Relaxed surfaces of SbGaTe (Pnma)

Miller indices refer to the conventional cell with roughly a = 16.4 Å, b = 4.2 Å, c = 5.2 Å. A slab's termination, or an adsorbate's site, needn't be the most stable one. Unless it was free, the lattice is the bulk crystal's, which may come from another functional.

A (001) slab (8 Ga, 8 Sb and 8 Te atoms), relaxed in r2SCAN+rVV10:
24
Lattice="4.158 0 0 0 16.3505 0 0 0 26.9742" pbc="T T F"
Te 3.118 13.696 7.014
Sb 3.118 0.381 8.578
Ga 1.039 13.557 8.604
Te 1.039 11.062 9.617
Sb 1.039 15.677 10.271
Ga 3.118 2.226 10.52
Ga 3.118 11.003 11.293
Sb 1.039 7.618 11.406
Te 1.039 3.101 11.947
Te 3.118 13.507 12.273
Sb 3.118 8.886 12.934
Ga 1.039 5.548 13.035
Ga 1.039 13.723 13.939
Sb 3.118 0.71 14.04
Te 3.118 5.332 14.701
Te 1.039 11.276 15.027
Sb 1.039 15.793 15.568
Ga 3.118 2.828 15.681
Ga 3.118 10.401 16.455
Sb 1.039 7.502 16.703
Te 1.039 2.887 17.357
Ga 1.039 5.382 18.37
Sb 3.118 8.556 18.397
Te 3.118 5.521 19.96

A (101) slab (12 Ga, 12 Sb and 12 Te atoms), relaxed in r2SCAN+rVV10:
36
Lattice="4.158 0 0 0 17.1938 0 0 0 30.6736" pbc="T T F"
Te 1.039 12.234 6.926
Ga 3.118 12.666 8.437
Te 3.118 15.371 8.824
Sb 1.039 9.602 9.418
Sb 3.118 1.978 9.759
Ga 1.039 15.807 10.411
Sb 3.118 11.148 10.659
Ga 3.118 3.969 11.418
Sb 1.039 1.046 11.499
Ga 1.039 8.243 11.713
Te 1.039 5.488 11.869
Te 1.039 13.814 12.175
Te 3.118 8.454 13.435
Ga 3.118 14.271 13.798
Te 3.118 16.941 14.061
Sb 3.118 3.709 14.434
Sb 1.039 11.09 14.749
Ga 3.118 6.335 15.003
Ga 1.039 0.247 15.67
Sb 3.118 12.684 15.924
Sb 1.039 2.872 16.239
Te 1.039 6.834 16.612
Ga 1.039 9.504 16.875
Te 1.039 15.321 17.239
Te 3.118 9.961 18.499
Te 3.118 1.093 18.804
Ga 3.118 15.532 18.961
Sb 3.118 5.535 19.174
Ga 1.039 2.612 19.256
Sb 1.039 12.627 20.014
Ga 3.118 7.968 20.263
Sb 1.039 4.603 20.914
Sb 3.118 14.173 21.256
Te 1.039 8.404 21.849
Ga 1.039 11.109 22.237
Te 3.118 11.541 23.748

A (100) slab (4 Ga, 4 Sb and 4 Te atoms), relaxed in r2SCAN+rVV10:
12
Lattice="4.158 0 0 0 5.3187 0 0 0 28.2516" pbc="T T F"
Te 1.039 0.503 6.513
Ga 3.118 1.605 7.568
Sb 3.118 3.469 9.418
Sb 1.039 1.895 10.651
Ga 1.039 3.392 12.848
Te 3.118 5.093 12.922
Te 1.039 2.434 15.329
Ga 3.118 0.732 15.403
Sb 3.118 4.554 17.601
Sb 1.039 0.81 18.833
Ga 1.039 4.264 20.683
Te 3.118 3.162 21.738
